Relaxed structures from a DFT study of the gas-phase ligand exchange Pt(CH2CHCH2)2 + AlCl3 → Pt(CH2CHCH2)Cl + Al(CH2CHCH2)Cl2

They can include metastable forms and fragments. Learned potentials proposed many of the starting structures.

A free molecule (6 C, 10 H and 1 Pt atoms, singlet), relaxed in ωB97X-D3(BJ):
17
pbc="F F F"
Pt 0.005 -0.004 0.075
C -0.359 2.118 -0.034
H -0.425 2.328 -1.109
H 0.237 2.83 0.541
C -1.428 1.449 0.626
H -1.522 1.565 1.712
C -2.117 0.373 -0.002
H -2.346 0.42 -1.073
H -2.822 -0.208 0.598
C 2.094 -0.356 -0.327
H 2.878 0.166 0.227
H 2.176 -0.292 -1.419
C 1.49 -1.495 0.275
H 1.73 -1.72 1.321
C 0.337 -2.101 -0.299
H -0.181 -2.872 0.277
H 0.255 -2.2 -1.388

A free molecule (3 C, 1 Cl, 5 H and 1 Pt atoms, singlet), relaxed in ωB97X-D3(BJ):
10
pbc="F F F"
Pt -1.149 0.387 -0.316
C 0.828 0.283 -0.929
H 0.986 0.025 -1.982
H 1.32 1.206 -0.598
C 0.558 -0.762 0.002
H 0.486 -1.811 -0.301
C 0.037 -0.29 1.243
H 0.473 0.592 1.726
H -0.436 -1.006 1.923
Cl -3.103 1.377 -0.769

The reactants' complex (1 Al, 6 C, 3 Cl, 10 H and 1 Pt atoms, singlet), relaxed in ωB97X-D3(BJ):
21
pbc="F F F"
Pt -0.177 -0.12 -0.274
C -0.639 1.873 -0.901
H -0.89 1.727 -1.959
H 0.007 2.725 -0.685
C -1.572 1.466 0.104
H -1.487 1.913 1.101
C -2.315 0.275 -0.049
H -2.694 -0.014 -1.037
H -2.862 -0.121 0.809
C 1.628 -0.83 -1.179
H 2.599 -0.366 -1.002
H 1.334 -0.924 -2.232
C 1.162 -1.796 -0.232
H 1.715 -1.907 0.708
C -0.152 -2.306 -0.316
H -0.551 -2.879 0.524
H -0.601 -2.509 -1.295
Al 1.202 0.845 1.584
Cl 3.239 0.27 1.533
Cl 1.005 2.94 1.811
Cl 0.049 -0.264 2.986

An intermediate (1 Al, 6 C, 3 Cl, 10 H and 1 Pt atoms, singlet), relaxed in ωB97X-D3(BJ):
21
pbc="F F F"
Pt 0.73 -0.082 -0.404
C 0.32 2.042 -0.016
H 0.092 2.538 -0.965
H 1.215 2.385 0.512
C -0.707 1.425 0.691
H -0.499 1.136 1.728
C -2.099 1.263 0.228
H -2.405 2.09 -0.432
H -2.796 1.193 1.076
C 2.117 -0.437 1.115
H 1.877 -0.144 2.142
H 3.078 -0.06 0.743
C 1.624 -1.696 0.637
H 0.918 -2.277 1.24
C 1.732 -1.942 -0.752
H 1.165 -2.767 -1.191
H 2.632 -1.629 -1.296
Al -2.31 -0.366 -0.881
Cl -4.117 -0.418 -1.977
Cl -0.655 -0.073 -2.375
Cl -1.911 -2.181 0.177
